Relaxed surfaces of BeSiSb2 (I-42d)

Miller indices refer to the conventional cell with roughly a = 5.8 Å, c = 11.6 Å. A slab's termination, or an adsorbate's site, needn't be the most stable one. Unless it was free, the lattice is the bulk crystal's, which may come from another functional.

A (110) slab (6 Be, 12 Sb and 6 Si atoms), relaxed in r2SCAN:
24
Lattice="7.1207 0 0 -2.3721 6.714 0 0 0 24.7339" pbc="T T F"
Sb 2.256 5.855 6.937
Sb -0.031 2.586 7.058
Si 6.781 0.111 7.696
Be 2.133 3.57 7.722
Sb 3.587 2.387 9.223
Be 1.342 6.655 9.183
Si -1.121 3.326 9.284
Sb -1.008 5.91 9.345
Sb 2.508 5.878 11.206
Be -2.299 6.69 11.337
Sb 0.014 2.413 11.437
Si 2.455 3.29 11.38
Sb -1.172 5.77 13.297
Be -1.113 3.333 13.397
Si 1.269 6.647 13.354
Sb 3.694 2.521 13.528
Sb 0.178 2.553 15.389
Si -2.307 6.683 15.45
Sb 2.401 5.744 15.51
Be 2.529 3.298 15.551
Be 3.319 0.213 17.012
Si 5.595 3.468 17.038
Sb -1.217 5.942 17.676
Sb 3.442 2.498 17.797

A (112) slab (8 Be, 16 Sb and 8 Si atoms), relaxed in r2SCAN with the first 16 atoms held:
32
Lattice="7.1207 0 0 0 8.2235 0 0 0 25.2614" pbc="T T F"
Sb 4.796 4.024 10.497
Sb 1.236 6.255 10.497
Sb 4.695 0.087 10.639
Sb 1.135 1.969 10.639
Be 2.372 0 11.407
Be 5.932 2.056 11.407
Si 2.372 4.112 11.407
Si 5.932 6.168 11.407
Sb 5.982 2.143 13.854
Sb 2.422 8.136 13.854
Sb 2.321 4.199 13.996
Sb 5.882 6.08 13.996
Si 7.119 0 14.764
Si 3.558 2.056 14.764
Be 7.119 4.112 14.764
Be 3.558 6.168 14.764
Sb 3.624 2.064 6.966
Sb 0.063 8.215 6.966
Sb 0.009 4.212 7.622
Sb 3.57 6.067 7.622
Si 4.833 0.037 8.044
Si 1.273 2.019 8.044
Be 4.775 3.999 7.968
Be 1.215 6.281 7.968
Sb 7.11 4.133 17.243
Sb 3.55 6.147 17.243
Sb 0.019 0.001 17.374
Sb 3.579 2.055 17.374
Be 1.185 2.101 17.598
Be 4.745 8.178 17.598
Si 4.773 4.145 18.386
Si 1.213 6.135 18.386

A (116) slab (12 Be, 24 Sb and 12 Si atoms), relaxed in r2SCAN with the first 16 atoms held:
48
Lattice="8.2235 0 0 0 13.6366 0 0 0 23.5201" pbc="T T F"
Be 0 4.957 10.646
Si 4.112 4.957 10.646
Be 2.056 11.775 10.646
Si 6.168 11.775 10.646
Sb 6.08 0.697 11.047
Sb 4.199 7.515 11.047
Sb 2.143 0.539 11.121
Sb 8.136 7.357 11.121
Si 0 1.238 12.399
Be 4.112 1.238 12.399
Si 2.056 8.056 12.399
Be 6.168 8.056 12.399
Sb 0.087 3.796 12.8
Sb 1.969 10.614 12.8
Sb 4.024 3.638 12.874
Sb 6.255 10.456 12.874
Sb 8.162 1.482 7.295
Sb 2.117 8.301 7.295
Sb 4.102 1.512 7.375
Sb 6.178 8.33 7.375
Be 2.921 6.137 7.83
Si 5.156 6.112 7.831
Si 5.123 12.93 7.831
Be 7.358 12.955 7.83
Si 1.967 1.812 8.82
Be 6.216 1.775 8.781
Si 0.089 8.63 8.82
Be 4.064 8.593 8.781
Sb 6.247 4.278 9.333
Sb 1.97 4.404 9.294
Sb 4.033 11.096 9.333
Sb 0.086 11.222 9.294
Be 2.012 4.192 14.172
Si 6.218 4.291 14.234
Be 0.044 11.011 14.172
Si 4.061 11.109 14.234
Sb 4.164 0.11 14.624
Sb 2.18 6.591 14.606
Sb 6.116 6.929 14.624
Sb 8.099 13.409 14.606
Si 1.915 0.985 15.507
Be 6.245 1.018 15.489
Si 0.141 7.803 15.507
Be 4.034 7.836 15.489
Sb 6.699 3.137 16.525
Sb 1.405 3.218 16.468
Sb 0.65 10.036 16.468
Sb 3.58 9.955 16.525

A (101) slab (12 Be, 24 Sb and 12 Si atoms), relaxed in r2SCAN:
48
Lattice="5.8149 0 0 0 13.0002 0 0 0 29.8823" pbc="T T F"
Sb 4.881 11.522 7.265
Sb 4.527 7.058 8.104
Be 5.59 9.339 8.239
Sb 1.167 0.572 8.323
Be 1.86 3.234 8.532
Si 0.29 4.937 8.968
Si 3.052 11.819 9.089
Sb 4.131 3.323 9.712
Sb 1.599 9.728 9.715
Si 3.116 7.673 10.26
Si 5.656 1.303 10.435
Sb 1.487 5.803 11.133
Sb 4.338 12.274 11.271
Be 0.072 10.382 11.648
Be 2.915 3.936 11.738
Sb 1.549 1.976 12.312
Sb 4.543 8.427 12.302
Be 2.868 0.011 13.04
Be 0.049 6.503 12.97
Sb 4.405 4.609 13.536
Sb 1.444 11.104 13.551
Si 2.925 9.095 14.248
Si 0.021 2.597 14.303
Sb 1.348 7.14 14.92
Sb 4.256 0.657 14.962
Si 2.928 5.2 15.579
Si 0.017 11.702 15.635
Sb 1.498 3.188 16.346
Sb 4.351 9.693 16.331
Be 5.775 7.786 16.842
Be 2.956 1.294 16.913
Sb 4.456 5.821 17.57
Sb 1.636 12.37 17.581
Be 0.008 3.861 18.145
Be 2.979 10.416 18.234
Sb 1.43 8.523 18.611
Sb 4.395 1.994 18.749
Si 2.749 6.494 19.448
Si 0.208 0.124 19.623
Sb 1.223 4.475 20.171
Sb 4.506 11.07 20.167
Si 0.145 8.978 20.793
Si 3.197 2.86 20.914
Be 4.767 4.563 21.35
Sb 4.075 7.225 21.559
Be 2.683 11.458 21.644
Sb 1.62 0.739 21.779
Sb 1.974 9.276 22.617

A (114) slab (10 Be, 20 Sb and 10 Si atoms), relaxed in r2SCAN with the first 16 atoms held:
40
Lattice="8.2235 0 0 4.1118 10.071 0 0 0 25.0618" pbc="T T F"
Sb 10.192 5.946 10.7
Si 2.056 3.357 10.751
Be 6.168 3.357 10.751
Sb 6.255 5.803 10.801
Si 4.112 6.713 11.938
Be 8.224 6.713 11.938
Sb 4.199 9.302 11.887
Sb 8.136 9.16 11.988
Be 2.056 -0.001 13.124
Si 6.168 -0.001 13.124
Sb 6.08 2.588 13.074
Sb 2.143 2.446 13.175
Be 4.112 3.356 14.311
Si 8.224 3.356 14.311
Sb 8.311 5.945 14.261
Sb 4.024 5.802 14.361
Sb 4.085 6.25 6.839
Sb 8.156 6.299 6.934
Si 9.221 4.221 7.785
Be 3.211 4.252 7.803
Sb 6.126 9.362 8.138
Be 10.317 6.536 8.315
Si 6.06 6.782 8.393
Sb 10.437 8.94 8.833
Be 0.119 0.086 9.447
Si 4.076 0.01 9.486
Sb 8.141 2.589 9.529
Sb 4.197 2.652 9.464
Sb 6.256 9.272 15.448
Be 10.236 6.698 15.518
Si 6.216 6.682 15.551
Sb 10.256 9.178 15.584
Be 0.047 0.039 16.154
Sb 4.192 2.586 16.685
Sb 8.138 2.355 16.752
Si 8.215 9.981 17.082
Si 1.994 3.71 17.354
Be 6.237 3.702 17.364
Sb 9.63 6.057 17.948
Sb 6.703 5.96 18.016

A (100) slab (8 Be, 16 Sb and 8 Si atoms), relaxed in r2SCAN:
32
Lattice="5.8149 0 0 0 11.6272 0 0 0 25.9098" pbc="T T F"
Si 1.246 5.529 7.961
Be 2.549 3.75 8.069
Sb 1.45 1.583 8.369
Sb 3.942 9.746 8.403
Sb 4.666 4.649 8.657
Sb 1.702 7.828 8.856
Si 2.839 11.598 9.909
Be 2.761 5.755 9.995
Be 5.599 8.844 10.047
Si 0.008 2.85 10.094
Sb 4.249 7.231 11.364
Sb 1.191 10.304 11.475
Sb 4.27 1.396 11.566
Sb 1.516 4.33 11.593
Be 2.838 2.825 12.936
Si 2.772 8.773 12.891
Be 5.746 0.082 12.974
Si 5.679 5.761 13.018
Sb 1.362 1.511 14.344
Sb 4.424 10.204 14.317
Sb 4.098 4.23 14.434
Sb 1.342 7.303 14.546
Si 2.916 0.057 15.816
Be 2.692 5.69 15.863
Be 5.668 8.779 15.915
Si 5.747 2.936 16.001
Sb 4.609 6.706 17.053
Sb 1.759 9.885 17.253
Sb 4.358 1.324 17.541
Sb 1.035 4.788 17.507
Be 5.456 10.784 17.841
Si 4.154 9.005 17.949

A (102) slab (10 Be, 20 Sb and 10 Si atoms), relaxed in r2SCAN:
40
Lattice="5.8149 0 0 0 16.4452 0 0 0 22.6771" pbc="T T F"
Sb 1.37 12.256 6.941
Sb 1.392 4.119 7.021
Sb 1.456 8.204 6.952
Sb 1.344 16.4 7.06
Be 2.596 6.184 7.633
Be 2.588 10.249 7.628
Si 2.632 2.015 7.774
Si 2.57 14.257 7.755
Si 0.163 8.235 9.14
Sb 4.514 10.383 9.094
Be 0.201 12.345 9.223
Si 0.077 4.14 9.273
Sb 4.345 6.209 9.271
Sb 4.597 14.358 9.317
Be 0.108 16.41 9.314
Sb 4.51 1.949 9.448
Sb 1.535 0.037 11.308
Sb 1.655 4.111 11.339
Be 2.954 6.193 11.295
Si 3.057 10.296 11.253
Sb 1.454 12.333 11.339
Be 2.954 2.029 11.382
Sb 1.535 8.185 11.369
Si 3.057 14.371 11.424
Sb 4.51 6.273 13.23
Sb 4.345 2.013 13.406
Si 0.077 4.082 13.404
Be 0.108 8.257 13.363
Sb 4.597 10.308 13.36
Be 0.201 12.322 13.455
Si 0.163 16.432 13.537
Sb 4.514 14.284 13.583
Si 2.632 6.207 14.903
Si 2.57 10.41 14.923
Be 2.596 2.037 15.044
Be 2.588 14.418 15.049
Sb 1.344 8.267 15.618
Sb 1.456 0.018 15.725
Sb 1.392 4.102 15.656
Sb 1.37 12.411 15.736

A (111) slab (12 Be, 24 Sb and 12 Si atoms), relaxed in r2SCAN with the first 19 atoms held:
48
Lattice="8.2235 0 0 -4.1118 12.3328 0 0 0 25.5072" pbc="T T F"
Be 0 6.852 10.614
Si 4.112 6.852 10.614
Sb 4.199 2.085 11.017
Sb -0.087 2.027 11.181
Si 2.056 3.426 11.583
Be 6.168 3.426 11.583
Sb -2.143 10.992 11.986
Sb 2.143 10.933 12.15
Be 0 0 12.552
Si 4.112 0 12.552
Sb 0.087 7.566 12.955
Sb 4.024 7.508 13.119
Si -2.056 8.907 13.522
Be 2.056 8.907 13.522
Sb 6.08 4.14 13.924
Sb 2.143 4.082 14.088
Si 0 5.481 14.491
Be 4.112 5.481 14.491
Sb 0.087 0.714 14.893
Sb 4.014 3.332 6.931
Sb 0.028 3.32 7.02
Sb 2.09 12.243 7.935
Be 2.064 4.235 8.04
Si 6.056 4.191 8.024
Sb 2.274 0.092 8.627
Be 4.334 1.407 8.554
Si 0.022 1.323 8.683
Sb 4.147 8.853 8.955
Sb -0.089 8.933 9.441
Be -2.113 10.242 9.58
Si 2.079 10.272 9.624
Sb 1.966 5.516 10.064
Sb 6.245 5.461 10.222
Sb 3.999 0.723 15.037
Si 6.184 2.056 15.444
Be 2.022 2.104 15.524
Sb 2.042 9.595 15.913
Be 0.006 10.835 15.946
Sb -2.114 9.683 16.036
Si 4.022 11.129 16.666
Sb 4.034 6.264 16.892
Be -2.107 7.426 16.885
Sb -0.046 6.2 16.995
Be -0.02 3.905 17.736
Si 3.973 3.871 17.707
Si 1.982 7.676 17.683
Sb 1.926 2.49 18.033
Sb 6.165 2.545 17.975

A (211) slab (20 Be, 40 Sb and 20 Si atoms), relaxed in r2SCAN with the first 30 atoms held:
80
Lattice="10.878 0 0 0.0028 14.2414 0 0 0 26.969" pbc="T T F"
Sb 2.233 4.697 11.318
Sb 2.234 11.818 11.318
Si 8.547 3.561 11.581
Si 8.549 10.682 11.581
Sb 9.358 5.985 12.006
Sb 9.359 13.105 12.006
Si 4.663 4.748 12.216
Si 4.664 11.868 12.216
Sb 5.538 0.051 12.479
Sb 5.539 7.172 12.479
Be 0.778 5.934 12.85
Be 0.779 13.055 12.85
Sb 1.521 1.137 13.06
Sb 1.522 8.258 13.06
Be 7.77 0.001 13.485
Be 7.771 7.121 13.485
Sb 8.448 2.324 13.856
Sb 8.449 9.445 13.856
Si 3.885 1.187 14.119
Si 3.886 8.308 14.119
Sb 4.695 3.611 14.544
Sb 4.697 10.732 14.544
Si 0 2.374 14.753
Si 0.001 9.495 14.753
Sb 0.876 4.798 15.017
Sb 0.878 11.919 15.017
Be 6.993 3.561 15.388
Be 6.995 10.682 15.388
Sb 7.738 5.884 15.597
Sb 7.739 13.005 15.597
Sb 3.904 11.916 7.501
Sb 3.708 3.952 7.642
Sb 10.832 6.088 7.766
Sb 0.011 13.134 7.862
Si 2.298 10.08 8.127
Be 0.201 10.79 8.334
Sb 6.929 0.142 8.47
Be 10.294 3.952 8.491
Sb 6.835 7.049 8.479
Be 5.71 4.914 8.749
Be 5.932 12.258 8.822
Si 2.273 5.712 8.953
Si 2.327 13.301 9.021
Sb 3.217 8.114 9.418
Sb 3.25 1.516 9.489
Si 9.157 6.966 9.6
Si 9.206 14.086 9.597
Sb 10.094 9.381 9.981
Sb 10.191 2.238 10.06
Be 5.523 8.187 10.212
Be 5.506 1.084 10.263
Sb 6.182 10.571 10.523
Sb 6.197 3.414 10.575
Be 1.558 9.435 10.851
Be 1.598 2.398 10.998
Be 3.091 4.702 16.03
Be 3.106 11.772 16.171
Sb 3.818 6.984 16.382
Sb 3.848 14.18 16.485
Si 10.069 5.977 16.626
Si 10.047 13.005 16.731
Sb 0.086 1.23 17.097
Sb 0.064 8.393 17.092
Si 6.323 0.012 17.327
Si 6.239 6.952 17.379
Sb 7.053 9.363 17.536
Be 2.438 1.588 17.571
Sb 7.121 2.469 17.605
Be 2.358 8.095 17.979
Be 9.435 2.759 18.126
Be 9.286 9.87 18.121
Sb 3.203 3.742 18.387
Sb 2.874 10.545 18.493
Si 5.334 10.852 18.594
Si 1.79 5.864 18.737
Sb 10.051 4.968 18.982
Sb 9.554 12.05 19.112
Si 5.644 3.579 19.43
Sb 6.719 12.843 19.494
Sb 6.929 5.838 19.622

A (103) slab (8 Be, 16 Sb and 8 Si atoms), relaxed in r2SCAN with the first 12 atoms held:
32
Lattice="5.8149 0 0 -2.9075 10.4822 0 0 0 26.8454" pbc="T T F"
Si 2.907 4.029 11.171
Sb 1.454 6.148 11.506
Be 2.907 8.061 11.978
Sb 1.577 10.076 12.381
Be 0 1.61 12.784
Sb 4.361 3.523 13.255
Si 0 5.641 13.59
Sb -1.577 7.657 13.993
Si 0 9.673 14.396
Sb 1.454 1.309 14.731
Be 2.907 3.222 15.203
Sb 1.577 5.238 15.606
Sb 1.154 6.868 7.324
Sb 4.452 0.612 8.081
Si 1.789 4.466 8.056
Si 2.56 8.749 8.38
Be 0.164 2.701 8.721
Sb 4.245 4.475 9.034
Be -0.04 6.396 9.52
Sb -1.352 8.401 10.025
Si 3.01 0.099 10.265
Sb 1.323 2.04 10.755
Be 2.901 7.229 16.007
Sb 1.4 9.126 16.539
Si 0.053 0.762 16.892
Sb 4.38 2.846 17.185
Si 0.116 4.905 17.678
Sb -1.695 6.729 18.074
Be -0.528 9.003 18.157
Be 2.575 2.702 18.744
Sb 1.404 0.546 19.053
Sb 2.017 4.982 19.502

A (213) slab (10 Be, 20 Sb and 10 Si atoms), relaxed in r2SCAN with the first 15 atoms held:
40
Lattice="7.1207 0 0 2.3743 12.7839 0 0 0 24.7615" pbc="T T F"
Si 4.746 7.053 10.603
Sb 7.07 11.307 10.965
Si 8.307 9.037 11.143
Sb 1.135 0.338 11.459
Be 4.746 11.021 11.683
Sb 4.796 2.359 11.861
Be 5.932 0.221 12.223
Sb 1.236 4.511 12.447
Si 2.372 2.204 12.763
Sb 4.695 6.458 13.124
Si 5.932 4.188 13.303
Sb 8.256 8.273 13.618
Be 2.372 6.172 13.842
Sb 4.796 10.294 14.021
Be 5.932 8.156 14.382
Sb 5.897 10.438 6.715
Sb 2.38 12.233 7.405
Be 6.593 8.719 8.039
Sb 3.638 1.496 8.096
Be 3.883 10.445 8.112
Si 7.125 11.965 8.443
Si 1.243 1.102 8.978
Sb 3.613 5.344 9.09
Sb 7.095 3.321 9.232
Be 4.716 3.2 9.497
Sb 7.181 7.193 9.732
Be 1.38 5.109 9.975
Sb 3.611 9.37 10.271
Sb 8.219 12.396 14.623
Si 2.362 10.143 14.916
Sb 2.427 1.455 15.284
Be 7.15 1.427 15.5
Sb 6.022 3.543 15.825
Si 5.91 11.916 15.791
Be 3.645 3.391 16.047
Sb 2.365 5.39 16.232
Sb 6.255 7.648 16.79
Si 3.654 7.489 16.942
Sb 1.947 9.315 17.367
Si 7.173 5.256 17.487
